Relaxed point defects in Ag10Si3S11 (P-1)

Each is one defect in a periodic cell, named by the atoms that it adds and removes. Nearby atoms may have rearranged, and its site needn't be the most stable one. Unless it was free, the lattice is the bulk crystal's, which may come from another functional.

One interstitial Ag atom (Ag41S44Si12, charge +1), loosely relaxed in r2SCAN:
97
Lattice="4.0021 -12.1983 -0.0793 12.8674 -0.1029 0.0104 2.3674 4.4686 12.5904" pbc="T T T"
Ag 13.25 -5.003 0.415
Ag 6.848 -4.919 0.397
S 7.954 -9.785 0.629
S 14.406 -9.832 0.607
Si 5.821 -9.755 0.7
Si 12.269 -9.796 0.747
S 5.433 -2.08 1.113
S 11.861 -2.149 1.095
S 5.229 -7.748 1.195
Ag 10.939 0.075 1.209
S 11.691 -7.795 1.283
Ag 4.447 0.117 1.288
Ag 8.137 -1.45 1.443
Ag 1.71 -1.454 1.524
S 8.636 -5.522 1.89
S 15.047 -5.545 1.927
Ag 4.337 -4.154 2.044
S 5.062 -11.192 2.096
Ag 10.81 -4.227 2.057
S 11.576 -11.235 2.184
Ag 15.784 -8.171 2.303
Ag 9.392 -8.134 2.325
Si 14.371 -4.678 3.748
Si 7.927 -4.616 3.667
S 8.59 -2.604 3.717
Ag 9.611 0.865 3.714
Ag 5.429 -7.526 3.804
S 2.052 -2.53 3.832
Ag 2.99 1.011 3.769
Ag 11.901 -7.627 3.886
S 12.296 -4.992 4.144
S 5.864 -4.898 4.123
S 14.204 -8.687 4.171
S 7.754 -8.571 4.154
Ag 17.054 -10.28 4.264
Ag 10.595 -10.204 4.291
Ag 11.151 -2.798 4.603
Ag 4.634 -2.723 4.573
S 11.557 -0.233 4.902
S 5.021 -0.102 4.851
S 9.07 -5.459 5.322
Ag 7.25 -1.257 5.269
S 15.532 -5.534 5.353
Si 15.176 -7.672 5.718
Si 8.689 -7.601 5.745
Ag 13.635 -1.777 5.866
S 17.131 -8.45 6.004
S 10.637 -8.382 6.058
Ag 12.141 -6.093 6.506
S 2.105 0.633 6.454
S 8.566 0.6 6.498
Ag 5.573 -5.98 6.555
Si 10.511 -0.223 6.774
Si 4.057 -0.139 6.775
Ag 7.844 -4.093 6.928
S 10.189 -2.368 7.145
S 3.8 -2.283 7.11
S 7.553 -7.585 7.557
S 14.139 -7.636 7.595
Ag 14.663 -5.032 7.859
Ag 2.143 2.446 8.211
S 13.437 -2.835 8.298
S 11.459 0.801 8.326
S 5.015 0.872 8.332
Ag 8.738 2.434 8.278
S 4.358 -5.157 8.644
S 6.927 -2.696 8.645
Ag 7.346 -0.123 8.618
Ag 9.644 -8.78 8.7
S 11.08 -5.289 8.659
Si 11.387 -3.198 8.742
Ag 13.769 -0.248 8.655
Ag 16.122 -8.723 8.754
Si 4.847 -3.103 8.814
Ag 8.748 -6.003 9.155
Ag 9.861 0.27 10.176
Ag 3.421 0.351 10.178
S 7.627 3.417 10.335
S 14.118 3.371 10.345
Ag 14.789 -3.684 10.408
Ag 8.425 -3.478 10.559
S 10.676 -2.351 10.557
S 4.064 -2.272 10.603
Ag 17.414 -6.405 10.952
Ag 11.133 -6.381 11.065
Ag 14.725 -7.952 11.242
S 13.977 -0.083 11.243
S 7.556 -0.024 11.248
Ag 8.238 -7.968 11.31
S 7.32 -5.709 11.362
S 13.79 -5.739 11.422
Si 13.401 1.919 11.76
Si 6.966 1.972 11.78
S 11.261 1.955 11.843
S 4.826 1.961 11.905
Ag 5.897 -2.784 12.094
Ag 12.44 -2.85 12.109

One interstitial Si atom (Ag40S44Si13, charge +4), loosely relaxed in r2SCAN:
97
Lattice="4.0021 -12.1983 -0.0793 12.8674 -0.1029 0.0104 2.3674 4.4686 12.5904" pbc="T T T"
Ag 6.85 -5.055 0.434
S 14.416 -9.748 0.541
S 8.039 -9.774 0.598
Si 5.889 -9.752 0.653
Si 12.285 -9.727 0.734
Ag 13.064 -5.527 0.664
S 5.327 -7.719 1.048
S 5.625 -2.065 1.113
Ag 4.792 0.19 1.12
S 11.656 -7.738 1.306
S 11.91 -2.013 1.269
Ag 10.959 0.202 1.277
Ag 1.731 -1.494 1.533
Ag 8.291 -1.429 1.584
Ag 9.1 -7.993 2.046
S 8.653 -5.483 1.997
S 15.134 -5.494 1.965
Ag 4.281 -3.92 2.011
S 5.253 -11.159 2.142
Ag 15.506 -8.009 2.097
Ag 10.825 -4.141 2.104
S 11.59 -11.169 2.173
Ag 5.131 -7.202 3.439
Ag 16.188 -10.448 3.492
Ag 3.267 0.51 3.484
Si 14.412 -4.707 3.801
Si 7.902 -4.574 3.763
Ag 9.504 0.541 3.794
Ag 11.882 -7.591 3.853
S 2.074 -2.556 3.889
S 8.463 -2.554 3.888
S 5.828 -4.867 4.124
S 14.217 -8.722 4.237
S 12.34 -5.033 4.215
Ag 10.788 -10.221 4.328
S 7.541 -8.657 4.293
Ag 10.979 -2.93 4.66
Ag 4.62 -2.678 4.689
S 5.162 -0.048 4.941
S 11.649 -0.394 4.966
S 17.18 -8.791 5.43
S 15.588 -5.57 5.429
S 9.022 -5.467 5.416
Si 15.186 -7.663 5.733
Si 8.713 -7.564 5.716
Ag 13.494 -2.106 5.88
Ag 7.18 -1.609 5.888
S 10.617 -8.382 6.031
Si 6.331 -9.1 6.058
Ag 5.549 -5.283 6.523
S 8.688 0.631 6.491
S 2.152 0.968 6.497
Ag 12.153 -6.096 6.629
Si 10.582 -0.291 6.808
Si 4.16 0.014 6.82
S 10.064 -2.399 7.149
S 3.576 -2.054 7.173
S 7.386 -7.835 7.442
S 14.321 -7.737 7.653
Ag 8.203 -4.733 7.773
Ag 14.67 -5.204 8.055
S 13.285 -3.107 8.199
S 6.862 -2.668 8.322
S 11.606 0.646 8.393
S 5.049 0.917 8.443
Ag 8.895 2.352 8.356
Ag 10.019 -8.936 8.585
S 10.643 -5.413 8.582
Ag 7.422 -0.1 8.65
S 4.36 -5.056 8.651
Si 11.206 -3.374 8.686
Si 4.795 -2.978 8.749
Ag 14.49 1.505 8.844
Ag 16.064 -8.9 9.013
Ag 13.198 -1.038 9.565
Ag 9.973 0.244 10.275
Ag 8.315 -3.529 10.395
S 14.207 3.407 10.422
S 7.848 3.452 10.376
Ag 14.848 -3.604 10.451
S 10.61 -2.464 10.516
Ag 3.706 0.348 10.528
S 4.117 -2.212 10.605
Ag 11.057 -6.346 10.922
Ag 17.662 -6.3 10.959
Ag 8.448 -7.913 11.191
S 7.642 -0.018 11.242
S 7.468 -5.729 11.31
Ag 14.65 -7.927 11.371
S 13.782 -5.667 11.423
S 14.195 0.07 11.459
Si 7.134 2 11.791
S 11.349 2.008 11.931
S 4.994 2.063 11.941
Si 13.488 2.054 11.932
Ag 12.433 -2.945 12.007
Ag 5.984 -2.718 12.023

One interstitial Si atom (Ag40S44Si13, charge +3, atomic moments summing to 0.6 μB), relaxed in r2SCAN:
97
Lattice="4.0021 -12.1983 -0.0793 12.8674 -0.1029 0.0104 2.3674 4.4686 12.5904" pbc="T T T"
Ag 6.904 -4.981 0.409
S 14.452 -9.777 0.573
Ag 13.101 -5.455 0.609
S 8.023 -9.763 0.66
Si 12.318 -9.751 0.683
Si 5.866 -9.733 0.738
S 5.6 -2.077 1.086
Ag 4.754 0.176 1.101
S 11.672 -7.754 1.195
S 5.292 -7.711 1.187
S 11.926 -2.05 1.22
Ag 11.023 0.187 1.366
Ag 1.726 -1.494 1.519
Ag 8.309 -1.421 1.554
Ag 4.079 -3.804 1.945
S 8.663 -5.529 1.978
S 15.075 -5.525 1.998
Ag 10.798 -4.16 2.044
S 11.613 -11.193 2.118
S 5.184 -11.144 2.205
Ag 9.217 -8.084 2.226
Ag 15.662 -8.098 2.19
Ag 3.224 0.477 3.493
Ag 11.8 -7.602 3.742
Ag 5.173 -7.447 3.679
Si 7.894 -4.615 3.74
Si 14.334 -4.681 3.806
S 8.444 -2.584 3.849
Ag 9.546 0.826 3.815
S 2.035 -2.534 3.885
Ag 16.571 -10.214 4.016
S 5.814 -4.925 4.026
Ag 10.63 -10.232 4.216
S 14.15 -8.673 4.168
S 12.27 -5.022 4.209
S 7.59 -8.673 4.356
Ag 10.965 -2.893 4.601
Ag 4.591 -2.799 4.689
S 11.632 -0.321 4.928
S 5.162 -0.145 4.904
S 9.031 -5.452 5.412
S 15.479 -5.527 5.432
Si 8.811 -7.562 5.717
Si 15.065 -7.637 5.731
S 17.137 -8.501 5.937
S 10.711 -8.398 5.943
Ag 13.489 -1.939 5.873
Ag 7.168 -1.705 5.879
Si 6.422 -9.14 6.218
Ag 5.474 -5.318 6.434
S 8.659 0.597 6.457
S 2.211 0.836 6.495
Ag 12.149 -6.07 6.637
Si 10.57 -0.275 6.783
Si 4.184 -0.093 6.8
S 10.076 -2.391 7.11
S 3.621 -2.154 7.178
S 7.667 -7.836 7.555
S 14.118 -7.689 7.635
Ag 8.164 -4.887 7.816
Ag 14.732 -5.178 8.067
S 13.289 -3.088 8.163
Ag 8.714 2.378 8.235
S 6.91 -2.741 8.321
S 11.597 0.683 8.352
S 5.117 0.853 8.382
S 10.647 -5.389 8.601
S 4.412 -5.123 8.638
Ag 7.438 -0.185 8.63
Ag 9.825 -8.854 8.701
Si 11.21 -3.352 8.663
Si 4.85 -3.048 8.755
Ag 14.498 1.542 8.767
Ag 16.049 -8.793 8.868
Ag 13.195 -0.993 9.491
Ag 9.917 0.331 10.162
S 7.793 3.458 10.337
Ag 8.351 -3.575 10.399
Ag 14.81 -3.502 10.393
Ag 3.698 0.35 10.386
S 14.164 3.419 10.366
S 10.61 -2.433 10.486
S 4.172 -2.248 10.599
Ag 11.176 -6.261 10.971
Ag 17.658 -6.289 10.984
Ag 8.453 -7.878 11.248
S 7.658 -0.015 11.223
Ag 14.707 -7.965 11.323
S 13.862 -5.693 11.345
S 7.448 -5.706 11.392
S 14.228 0.079 11.387
Si 7.115 1.999 11.758
S 11.355 1.968 11.925
S 4.973 2.055 11.903
Si 13.488 2.053 11.879
Ag 12.337 -3.041 12.031
Ag 5.998 -2.773 12.067

S in place of one Ag atom (Ag39S45Si12, charge +1), loosely relaxed in r2SCAN:
96
Lattice="4.0021 -12.1983 -0.0793 12.8674 -0.1029 0.0104 2.3674 4.4686 12.5904" pbc="T T T"
Ag 6.795 -5.078 0.443
S 14.423 -9.673 0.503
Ag 13.24 -4.969 0.453
Si 12.31 -9.603 0.637
S 7.963 -9.797 0.663
Si 5.816 -9.75 0.752
S 11.792 -2.08 1.127
S 5.371 -2.096 1.165
S 5.22 -7.753 1.295
S 11.656 -7.671 1.275
Ag 4.337 0.079 1.268
Ag 10.879 0.191 1.352
Ag 7.978 -2.301 1.458
Ag 1.659 -1.482 1.525
S 8.591 -5.567 1.981
S 15.031 -5.553 1.964
S 5.059 -11.198 2.145
S 11.567 -11.187 2.057
Ag 4.347 -4.187 2.148
Ag 10.711 -4.151 2.088
Ag 15.781 -8.2 2.397
Ag 9.416 -8.15 2.39
S 9.177 0.434 3.226
Si 7.882 -4.721 3.821
Si 14.349 -4.667 3.78
S 2.067 -2.53 3.848
Ag 2.976 0.828 3.827
Ag 5.461 -7.666 3.894
Ag 11.984 -7.61 3.906
S 8.439 -2.685 3.877
Ag 10.604 -10.178 4.201
S 7.792 -8.693 4.202
S 5.82 -5.029 4.223
S 12.276 -4.992 4.176
Ag 16.889 -10.302 4.309
S 14.23 -8.744 4.262
Ag 11.015 -2.83 4.638
Ag 4.661 -2.784 4.663
S 5.152 -0.137 4.872
S 11.713 -0.324 4.974
S 9.101 -5.547 5.384
S 15.514 -5.507 5.391
Si 8.748 -7.664 5.764
Si 15.174 -7.638 5.75
Ag 7.225 -1.605 5.839
Ag 13.612 -1.802 5.904
S 10.703 -8.448 6.06
S 17.12 -8.448 6.085
S 8.649 0.632 6.455
S 2.194 0.659 6.501
Ag 12.086 -6.099 6.633
Ag 5.64 -6.06 6.693
Si 10.579 -0.225 6.751
Si 4.146 -0.131 6.779
S 3.77 -2.263 7.13
S 10.134 -2.339 7.16
S 7.709 -7.611 7.638
S 14.123 -7.621 7.63
Ag 8.215 -4.999 7.875
Ag 14.643 -5.035 7.9
Ag 2.255 2.483 8.232
S 13.402 -2.856 8.328
S 6.991 -2.824 8.318
S 11.515 0.781 8.349
S 5.121 0.856 8.345
Ag 8.701 2.394 8.278
Ag 7.43 -0.207 8.587
Ag 16.147 -8.747 8.712
S 17.211 -5.262 8.7
S 10.788 -5.237 8.66
Si 11.329 -3.188 8.734
Si 4.928 -3.123 8.739
Ag 13.861 -0.221 8.672
Ag 9.743 -8.651 8.776
Ag 9.861 0.315 10.136
Ag 3.491 0.364 10.201
S 14.131 3.406 10.339
Ag 8.437 -3.591 10.412
Ag 14.916 -3.598 10.408
S 7.719 3.438 10.393
S 4.225 -2.23 10.55
S 10.615 -2.318 10.554
Ag 17.586 -6.409 11.027
Ag 10.997 -6.322 10.991
Ag 14.755 -7.818 11.241
S 7.609 -0.015 11.243
Ag 8.319 -7.899 11.279
S 14.009 -0.019 11.262
S 7.396 -5.665 11.395
S 13.753 -5.619 11.385
Si 6.992 1.976 11.788
Si 13.405 1.983 11.766
S 11.255 2.065 11.757
S 4.847 1.998 11.882
Ag 5.971 -2.784 12.118
Ag 12.38 -2.788 12.104

S in place of one Si atom (Ag40S45Si11, charge +2), loosely relaxed in r2SCAN:
96
Lattice="4.0021 -12.1983 -0.0793 12.8674 -0.1029 0.0104 2.3674 4.4686 12.5904" pbc="T T T"
Ag 13.206 -5.043 0.405
Ag 6.765 -4.872 0.408
S 14.428 -9.789 0.604
S 7.969 -9.761 0.685
Si 12.294 -9.779 0.724
Si 5.827 -9.713 0.798
S 5.437 -2.059 1.056
S 11.805 -2.142 1.092
Ag 10.976 0.119 1.205
S 11.666 -7.793 1.298
S 5.262 -7.7 1.332
Ag 4.397 0.115 1.29
Ag 1.625 -1.416 1.482
Ag 8.2 -1.409 1.463
S 15.018 -5.562 1.899
Ag 4.118 -3.986 1.855
S 8.491 -5.318 2.017
S 11.607 -11.254 2.148
S 5.134 -11.162 2.22
Ag 10.818 -4.22 2.172
Ag 15.818 -8.184 2.317
Ag 9.433 -8.137 2.385
Si 14.348 -4.669 3.713
Ag 9.601 0.759 3.725
S 7.833 -4.503 3.808
S 14.847 -2.609 3.809
S 8.341 -2.532 3.81
Ag 3.127 1.123 3.849
Ag 5.396 -7.549 3.94
Ag 11.888 -7.686 3.959
S 14.209 -8.699 4.147
S 12.298 -5.047 4.127
S 5.796 -4.792 4.12
S 7.773 -8.47 4.184
Ag 10.674 -10.322 4.252
Ag 17.001 -10.292 4.375
Ag 4.522 -2.639 4.433
Ag 11.191 -2.899 4.757
S 11.58 -0.295 4.887
S 5.13 -0.163 4.883
S 15.559 -5.508 5.294
Si 15.117 -7.617 5.682
S 9.533 -5.707 5.654
Si 8.784 -7.7 5.857
Ag 7.142 -1.712 5.923
Ag 13.715 -1.819 5.959
S 10.641 -8.733 6.12
S 17.038 -8.422 6.121
Ag 5.667 -6.012 6.528
S 8.601 0.541 6.464
S 2.153 0.633 6.469
Ag 11.716 -6.436 6.719
Si 10.541 -0.261 6.762
Si 4.098 -0.174 6.778
S 3.779 -2.316 7.094
S 10.202 -2.397 7.156
S 13.954 -7.531 7.502
S 7.598 -7.641 7.633
Ag 8.199 -5.017 7.814
Ag 14.772 -5.054 7.9
S 7.013 -2.859 8.299
S 5.057 0.813 8.344
S 11.489 0.776 8.321
Ag 8.845 2.33 8.313
Ag 2.252 2.396 8.298
S 13.455 -2.913 8.351
S 4.412 -5.214 8.617
Ag 13.81 -0.29 8.639
Ag 7.379 -0.226 8.614
Ag 15.928 -8.771 8.691
Si 4.939 -3.163 8.712
S 10.84 -5.261 8.806
Si 11.394 -3.219 8.77
Ag 9.503 -8.734 8.877
Ag 9.882 0.21 10.179
Ag 3.45 0.292 10.207
S 7.633 3.426 10.273
S 13.959 3.356 10.295
Ag 8.525 -3.703 10.409
Ag 14.951 -3.673 10.445
S 4.256 -2.304 10.539
S 10.651 -2.345 10.572
Ag 17.498 -6.377 10.967
Ag 11.144 -6.374 11.118
S 13.961 -0.089 11.24
S 7.526 -0.016 11.204
Ag 14.74 -7.957 11.253
Ag 8.258 -7.856 11.338
S 13.827 -5.722 11.397
S 7.347 -5.632 11.464
Si 6.958 2.001 11.713
Si 13.354 1.909 11.755
S 4.809 2.038 11.85
S 11.203 1.93 11.878
Ag 6.061 -2.755 12.085
Ag 12.411 -2.848 12.132

Ag in place of one S atom (Ag41S43Si12, charge +1), loosely relaxed in r2SCAN:
96
Lattice="4.0021 -12.1983 -0.0793 12.8674 -0.1029 0.0104 2.3674 4.4686 12.5904" pbc="T T T"
Ag 13.352 -5.008 0.355
S 7.946 -9.861 0.524
S 14.387 -9.71 0.569
Si 5.806 -9.837 0.692
Si 12.257 -9.744 0.695
Ag 7.392 -4.194 0.926
S 11.953 -1.952 0.933
S 5.457 -2.142 1.137
S 5.233 -7.819 1.215
Ag 10.984 0.223 1.181
S 11.639 -7.752 1.268
Ag 4.58 0.109 1.283
Ag 1.909 -1.428 1.596
Ag 8.329 -1.352 1.571
Ag 7.477 -6.635 2.01
S 15.05 -5.549 1.984
S 11.571 -11.19 2.148
S 5.115 -11.222 2.174
Ag 4.353 -4.17 2.179
Ag 15.781 -8.151 2.28
Ag 11.541 -3.816 2.347
Ag 9.558 -8.579 2.382
Si 7.744 -4.644 3.517
Ag 3.117 0.848 3.748
Ag 9.606 0.812 3.721
Si 14.353 -4.715 3.821
S 8.49 -2.642 3.771
Ag 11.904 -7.674 3.889
Ag 5.279 -7.434 3.944
S 14.821 -2.655 3.926
S 7.687 -8.561 4.003
S 14.201 -8.715 4.149
S 12.288 -5.096 4.249
Ag 17.002 -10.299 4.278
S 5.752 -4.846 4.34
Ag 10.813 -10.395 4.444
Ag 4.513 -2.715 4.684
Ag 10.906 -2.971 4.893
S 11.536 -0.288 4.93
S 5.125 -0.17 4.912
S 9.034 -5.502 5.096
S 15.495 -5.574 5.421
Si 8.685 -7.584 5.598
Si 15.114 -7.708 5.737
Ag 7.175 -1.83 5.824
S 10.593 -8.425 5.988
Ag 13.55 -1.804 5.979
S 17.053 -8.512 6.068
S 8.499 0.52 6.516
S 2.14 0.66 6.452
Ag 11.996 -6.189 6.722
Ag 5.62 -6.046 6.68
Si 10.474 -0.217 6.785
Si 4.081 -0.136 6.797
S 10.098 -2.336 7.238
S 3.672 -2.25 7.19
S 7.652 -7.564 7.475
S 14.005 -7.676 7.574
Ag 8.203 -4.94 7.652
Ag 14.587 -5.072 7.911
Ag 2.217 2.489 8.201
S 6.929 -2.827 8.311
S 11.454 0.777 8.344
S 5.06 0.883 8.339
Ag 8.658 2.315 8.283
S 13.353 -2.905 8.401
Ag 13.782 -0.26 8.613
Ag 9.653 -8.634 8.713
S 17.153 -5.273 8.673
S 10.678 -5.249 8.651
Ag 15.918 -8.787 8.756
Si 11.291 -3.223 8.813
Si 4.866 -3.134 8.759
Ag 7.309 -0.25 8.815
Ag 3.423 0.356 10.134
Ag 9.902 0.183 10.187
S 13.949 3.372 10.242
Ag 8.375 -3.75 10.328
S 7.635 3.328 10.348
Ag 14.92 -3.677 10.453
S 10.532 -2.403 10.628
S 4.224 -2.269 10.594
Ag 10.992 -6.462 10.906
Ag 17.504 -6.36 10.971
S 14.006 -0.081 11.243
Ag 8.296 -7.999 11.281
Ag 14.694 -7.963 11.317
S 7.323 -5.785 11.376
S 13.761 -5.721 11.396
S 7.717 -0.082 11.394
Si 13.398 1.918 11.706
Si 6.98 1.882 11.805
S 11.248 1.912 11.925
Ag 6.244 -2.375 11.975
S 4.843 1.921 11.954
Ag 12.22 -2.84 12.268

Ag in place of one S atom (Ag41S43Si12, charge -1), relaxed in r2SCAN:
96
Lattice="4.0021 -12.1983 -0.0793 12.8674 -0.1029 0.0104 2.3674 4.4686 12.5904" pbc="T T T"
Ag 6.774 -5.034 0.405
S 7.936 -9.814 0.509
Ag 13.201 -5.036 0.522
S 14.354 -9.825 0.63
Si 5.811 -9.77 0.777
Si 12.215 -9.759 0.805
S 11.861 -2.103 1.123
S 5.453 -2.076 1.172
Ag 4.459 0.124 1.217
S 5.207 -7.758 1.273
S 11.644 -7.742 1.314
Ag 10.876 0.09 1.252
Ag 1.742 -1.358 1.545
Ag 8.098 -1.327 1.542
S 8.611 -5.402 1.875
S 15.048 -5.529 1.981
Ag 4.362 -4.184 2.047
Ag 10.819 -4.196 2.098
S 5.212 -11.186 2.274
S 11.568 -11.135 2.319
Ag 15.736 -8.175 2.31
Ag 9.344 -8.095 2.315
Si 7.933 -4.489 3.671
Ag 5.31 -7.498 3.85
Si 14.375 -4.635 3.79
S 8.479 -2.449 3.825
Ag 9.65 0.955 3.801
Ag 3.254 1.066 3.832
S 2.032 -2.487 3.88
Ag 11.75 -7.597 4.02
S 7.662 -8.504 4.07
S 5.884 -4.856 4.134
S 14.117 -8.599 4.191
S 12.308 -4.947 4.185
Ag 17.086 -10.266 4.367
Ag 10.365 -10.1 4.353
Ag 11.065 -2.761 4.597
Ag 4.596 -2.731 4.564
S 5.161 -0.181 4.987
S 11.628 -0.194 4.952
S 9.216 -5.402 5.117
S 15.549 -5.518 5.368
Si 15.135 -7.635 5.742
Si 8.359 -7.357 5.73
Ag 7.187 -1.763 5.92
Ag 13.675 -1.675 5.946
S 17.062 -8.452 6.089
S 10.317 -8.294 6.157
Ag 5.925 -6.198 6.496
S 8.627 0.639 6.488
Ag 12.015 -6.137 6.56
S 2.232 0.727 6.66
Si 10.563 -0.171 6.812
Si 4.112 -0.223 6.856
S 3.717 -2.364 7.116
S 10.206 -2.311 7.132
Ag 8.357 -4.647 7.436
S 14.024 -7.582 7.58
Ag 14.667 -5.021 7.852
Ag 7.752 -7.289 8.124
Ag 8.628 2.429 8.258
S 13.417 -2.867 8.368
S 6.958 -2.816 8.372
S 11.538 0.743 8.413
S 4.452 -5.302 8.535
S 5.155 0.579 8.472
S 10.759 -5.227 8.577
Ag 9.762 -9.004 8.675
Si 4.888 -3.244 8.7
Si 11.346 -3.199 8.747
Ag 7.561 -0.26 8.667
Ag 2.891 2.386 8.732
Ag 15.875 -8.83 8.773
Ag 13.948 -0.191 8.773
Ag 8.471 -3.905 10.348
Ag 9.922 0.269 10.285
S 13.885 3.32 10.323
Ag 14.83 -3.787 10.445
S 7.781 3.363 10.437
S 4.158 -2.456 10.545
Ag 3.631 0.173 10.477
S 10.57 -2.416 10.565
Ag 8.034 -8.114 10.667
Ag 10.561 -6.567 10.795
Ag 17.374 -6.416 10.955
Ag 14.519 -8.003 11.294
S 7.524 -0.056 11.281
S 13.96 -0.084 11.333
S 7.246 -5.765 11.514
S 13.686 -5.73 11.517
Si 13.324 1.924 11.828
Si 6.982 1.955 11.842
Ag 5.95 -3.139 12.01
S 11.189 1.933 12
S 4.858 1.991 12.041
Ag 12.367 -2.925 12.101

Si in place of one S atom (Ag40S43Si13, charge -2), loosely relaxed in r2SCAN:
96
Lattice="4.0021 -12.1983 -0.0793 12.8674 -0.1029 0.0104 2.3674 4.4686 12.5904" pbc="T T T"
Ag 6.767 -4.967 0.39
Ag 13.355 -4.875 0.409
S 7.961 -9.796 0.537
Si 12.27 -9.806 0.715
S 14.407 -9.835 0.675
Si 5.826 -9.775 0.757
S 5.409 -2.078 1.139
S 11.697 -7.781 1.175
S 11.827 -2.169 1.205
S 5.259 -7.774 1.312
Ag 4.484 0.141 1.255
Ag 10.941 0.077 1.336
Ag 1.738 -1.569 1.542
Ag 8.116 -1.488 1.536
S 8.604 -5.469 1.866
S 15.072 -5.5 1.959
S 11.579 -11.247 2.146
Ag 10.814 -4.302 2.118
Ag 4.418 -4.184 2.09
S 5.221 -11.264 2.179
Ag 9.371 -8.098 2.229
Ag 15.86 -8.124 2.372
Ag 11.837 -7.563 3.731
Si 7.922 -4.642 3.719
Si 14.383 -4.648 3.787
S 8.449 -2.579 3.839
Ag 9.546 0.949 3.818
Ag 3.208 1.06 3.828
S 2.07 -2.511 3.891
Ag 5.51 -7.524 3.97
S 7.825 -8.585 4.12
S 14.155 -8.618 4.113
S 5.859 -4.961 4.084
Ag 10.515 -10.27 4.214
Ag 17.067 -10.31 4.22
S 12.316 -4.959 4.197
Ag 10.989 -2.822 4.619
Ag 4.64 -2.848 4.686
S 5.142 -0.251 4.929
S 11.57 -0.231 4.924
S 9.118 -5.473 5.279
S 15.527 -5.533 5.386
Si 15.123 -7.662 5.696
Si 8.747 -7.627 5.797
S 10.765 -8.412 5.888
Ag 7.184 -1.858 5.949
Ag 13.573 -1.795 5.897
S 17.039 -8.513 5.978
S 2.124 0.58 6.485
S 8.562 0.563 6.463
Ag 11.985 -6.095 6.606
Si 4.085 -0.205 6.797
Si 10.512 -0.208 6.788
S 3.71 -2.324 7.174
S 10.144 -2.327 7.159
Ag 5.558 -6.7 7.542
S 14.106 -7.641 7.585
Ag 14.472 -5.013 7.85
Si 7.832 -7.593 7.892
Ag 7.882 -5.115 7.866
Ag 2.398 2.611 8.016
Ag 8.708 2.374 8.23
S 5.068 0.813 8.318
S 6.915 -2.846 8.378
S 13.393 -2.769 8.358
S 11.45 0.809 8.364
Ag 10.064 -8.593 8.539
S 10.806 -5.187 8.648
Ag 16.145 -8.673 8.744
Ag 7.356 -0.244 8.653
Ag 13.849 -0.084 8.71
S 16.962 -5.227 8.836
Si 11.339 -3.162 8.752
Si 4.841 -3.13 8.819
Ag 9.814 0.267 10.204
Ag 3.472 0.554 10.23
Ag 8.272 -7.763 10.417
Ag 8.482 -3.749 10.389
Ag 14.876 -3.64 10.425
S 14.007 3.333 10.444
S 7.894 3.372 10.405
S 10.584 -2.332 10.566
S 4.195 -2.214 10.626
Ag 11.011 -6.424 10.908
Ag 17.446 -6.472 11.061
Ag 14.611 -8.048 11.253
S 14.019 -0.061 11.287
S 7.462 -0.023 11.265
S 13.809 -5.75 11.392
S 7.281 -5.679 11.468
Si 6.969 2.011 11.789
S 4.851 2.266 11.832
Si 13.348 1.91 11.871
Ag 12.407 -2.861 12.041
S 11.217 1.874 11.958
Ag 5.956 -3.051 12.069

Si in place of one S atom (Ag40S43Si13, charge -1, atomic moments summing to 0.6 μB), relaxed in r2SCAN:
96
Lattice="4.0021 -12.1983 -0.0793 12.8674 -0.1029 0.0104 2.3674 4.4686 12.5904" pbc="T T T"
Ag 6.788 -4.96 0.425
Ag 13.323 -4.906 0.431
S 7.973 -9.8 0.548
Si 5.838 -9.794 0.732
Si 12.276 -9.817 0.706
S 14.414 -9.839 0.677
S 5.427 -2.079 1.132
S 11.687 -7.796 1.17
S 11.855 -2.167 1.161
Ag 4.518 0.143 1.243
S 5.261 -7.79 1.275
Ag 10.949 0.068 1.298
Ag 8.139 -1.51 1.531
Ag 1.789 -1.544 1.571
S 8.614 -5.482 1.923
S 15.056 -5.492 1.979
S 11.589 -11.261 2.138
Ag 10.796 -4.253 2.116
Ag 4.392 -4.161 2.09
S 5.191 -11.252 2.165
Ag 9.369 -8.12 2.248
Ag 15.876 -8.122 2.373
Ag 11.892 -7.563 3.708
Si 7.895 -4.63 3.745
Si 14.365 -4.641 3.806
Ag 9.559 0.938 3.803
Ag 3.182 0.99 3.785
Ag 5.507 -7.517 3.941
S 8.443 -2.576 3.851
S 2.045 -2.498 3.917
S 7.805 -8.616 4.126
S 14.203 -8.63 4.136
S 5.834 -4.944 4.1
Ag 10.57 -10.271 4.21
Ag 17.088 -10.291 4.24
S 12.296 -4.96 4.21
Ag 10.991 -2.815 4.628
Ag 4.627 -2.806 4.672
S 5.129 -0.207 4.938
S 11.579 -0.224 4.932
S 9.069 -5.469 5.35
S 15.533 -5.514 5.395
Si 8.774 -7.651 5.741
Si 15.138 -7.638 5.719
S 10.787 -8.398 5.863
Ag 7.163 -1.787 5.922
Ag 13.575 -1.755 5.93
S 17.061 -8.49 6.017
S 8.57 0.577 6.464
S 2.15 0.697 6.529
Ag 11.993 -6.071 6.621
Si 4.084 -0.155 6.81
Si 10.513 -0.212 6.79
S 10.114 -2.332 7.145
S 3.674 -2.275 7.171
Ag 5.585 -6.734 7.48
S 14.096 -7.622 7.591
Ag 7.858 -5.082 7.747
Si 7.852 -7.599 7.854
Ag 14.493 -5.015 7.86
Ag 8.749 2.369 8.25
S 5.075 0.837 8.35
Ag 2.334 2.578 8.277
S 6.899 -2.821 8.354
S 13.351 -2.822 8.359
S 11.454 0.792 8.37
Ag 10.044 -8.708 8.499
S 10.726 -5.212 8.639
Si 11.284 -3.183 8.745
Ag 7.377 -0.209 8.666
Ag 13.833 -0.17 8.684
Ag 16.074 -8.707 8.774
S 17.003 -5.226 8.776
Si 4.828 -3.112 8.788
Ag 9.839 0.246 10.226
Ag 8.424 -3.748 10.349
Ag 3.524 0.476 10.282
Ag 8.263 -7.846 10.372
Ag 14.861 -3.638 10.431
S 7.858 3.387 10.392
S 14 3.366 10.422
S 10.553 -2.361 10.569
S 4.18 -2.236 10.616
Ag 11.036 -6.398 10.91
Ag 17.519 -6.364 11.038
Ag 14.602 -8.053 11.268
S 14.025 -0.07 11.264
S 7.489 -0.016 11.28
S 13.821 -5.758 11.38
S 7.332 -5.729 11.426
Si 13.365 1.896 11.841
Si 6.971 2.016 11.789
S 11.233 1.876 11.939
S 4.849 2.254 11.858
Ag 12.376 -2.897 12.044
Ag 5.957 -3.022 12.063
